Relaxed structures: LiHSe

In LiHSe, a fraction x of the Li atoms was replaced by Na. Every composition used one cell of 12 atoms with 4 of these sites, and the atoms and the lattice relaxed.

LiHSe (Ama2), relaxed in PBEsol (our DFT code) (doubtful):
{"group": "Ama2", "cell": {"a": 6.384, "b": 5.939, "c": 5.585}, "sites": [["H", "4b", 0.25, 0.4217, 0.0412], ["Li", "4a", 0, 0, 0.007], ["Se", "4b", 0.25, 0.2607, 0.2446]]}

LiHSe (Ama2), relaxed in MS1 (VASP):
{"group": "Ama2", "cell": {"a": 6.314, "b": 5.885, "c": 5.887}, "sites": [["H", "4b", 0.25, 0.4409, 0.0583], ["Li", "4a", 0, 0, 0.0001], ["Se", "4b", 0.25, 0.264, 0.2343]]}

LiHSe (Ama2), relaxed in HSE06 (our DFT code):
{"group": "Ama2", "cell": {"a": 6.397, "b": 5.982, "c": 5.779}, "sites": [["H", "4b", 0.25, 0.4254, 0.0515], ["Li", "4a", 0, 0, 0.0022], ["Se", "4b", 0.25, 0.2605, 0.2391]]}

NaLi3H4Se4 (P2), relaxed in r2SCAN (our DFT code):
{"group": "P2", "cell": {"a": 6.015, "b": 5.943, "c": 6.666, "beta": 94.97}, "sites": [["H", "2e", 0.0707, 0.4426, 0.213], ["H", "2e", 0.4384, 0.9336, 0.7815], ["Li", "1b", 0, 0.0291, 0.5], ["Li", "1c", 0.5, 0.4868, 0], ["Li", "1d", 0.5, 0.5246, 0.5], ["Na", "1a", 0, 0.9668, 0], ["Se", "2e", 0.2468, 0.2756, 0.2637], ["Se", "2e", 0.2708, 0.7589, 0.7284]]}

NaLiH2Se2 (Pnn2), relaxed in r2SCAN (our DFT code):
{"group": "Pnn2", "cell": {"a": 6.06, "b": 7.064, "c": 6.21}, "sites": [["H", "4c", 0.0641, 0.7533, 0.4314], ["Li", "2b", 0, 0.5, 0.0106], ["Na", "2a", 0, 0, 0.0034], ["Se", "4c", 0.2398, 0.7533, 0.2688]]}

NaLiH2Se2 (Pnn2), relaxed in MS1 (VASP):
{"group": "Pnn2", "cell": {"a": 6.214, "b": 7.011, "c": 6.195}, "sites": [["H", "4c", 0.0683, 0.7569, 0.4402], ["Li", "2b", 0, 0.5, 0.0074], ["Na", "2a", 0, 0, 0.9871], ["Se", "4c", 0.2331, 0.7586, 0.2698]]}

NaLiH2Se2 (Pnn2), relaxed in HSE06 (our DFT code):
{"group": "Pnn2", "cell": {"a": 6.106, "b": 7.092, "c": 6.217}, "sites": [["H", "4c", 0.0663, 0.7533, 0.4323], ["Li", "2b", 0, 0.5, 0.0099], ["Na", "2a", 0, 0, 0.0024], ["Se", "4c", 0.2396, 0.7536, 0.2688]]}

Na3LiH4Se4 (P2), relaxed in r2SCAN (our DFT code):
{"group": "P2", "cell": {"a": 6.238, "b": 6.19, "c": 7.23, "beta": 95.52}, "sites": [["H", "2e", 0.0611, 0.4198, 0.2189], ["H", "2e", 0.4168, 0.944, 0.7827], ["Li", "1b", 0, 0.0308, 0.5], ["Na", "1a", 0, 0.977, 0], ["Na", "1c", 0.5, 0.4768, 0], ["Na", "1d", 0.5, 0.5398, 0.5], ["Se", "2e", 0.2299, 0.2584, 0.2674], ["Se", "2e", 0.2502, 0.7799, 0.7358]]}

Na3LiH4Se4 (P2), relaxed in HSE06 (our DFT code):
{"group": "P2", "cell": {"a": 6.268, "b": 6.237, "c": 7.28, "beta": 93.62}, "sites": [["H", "2e", 0.0633, 0.4214, 0.2332], ["H", "2e", 0.4147, 0.9445, 0.7666], ["Li", "1b", 0, 0.0235, 0.5], ["Na", "1a", 0, 0.9855, 0], ["Na", "1c", 0.5, 0.4876, 0], ["Na", "1d", 0.5, 0.5267, 0.5], ["Se", "2e", 0.2291, 0.2571, 0.2669], ["Se", "2e", 0.2492, 0.7798, 0.7333]]}

NaHSe (Ama2), relaxed in PBEsol (our DFT code):
{"group": "Ama2", "cell": {"a": 7.972, "b": 7.469, "c": 4.286}, "sites": [["H", "4b", 0.25, 0.1609, 0.5234], ["Na", "4a", 0, 0, 0.9695], ["Se", "4b", 0.25, 0.252, 0.2143]]}
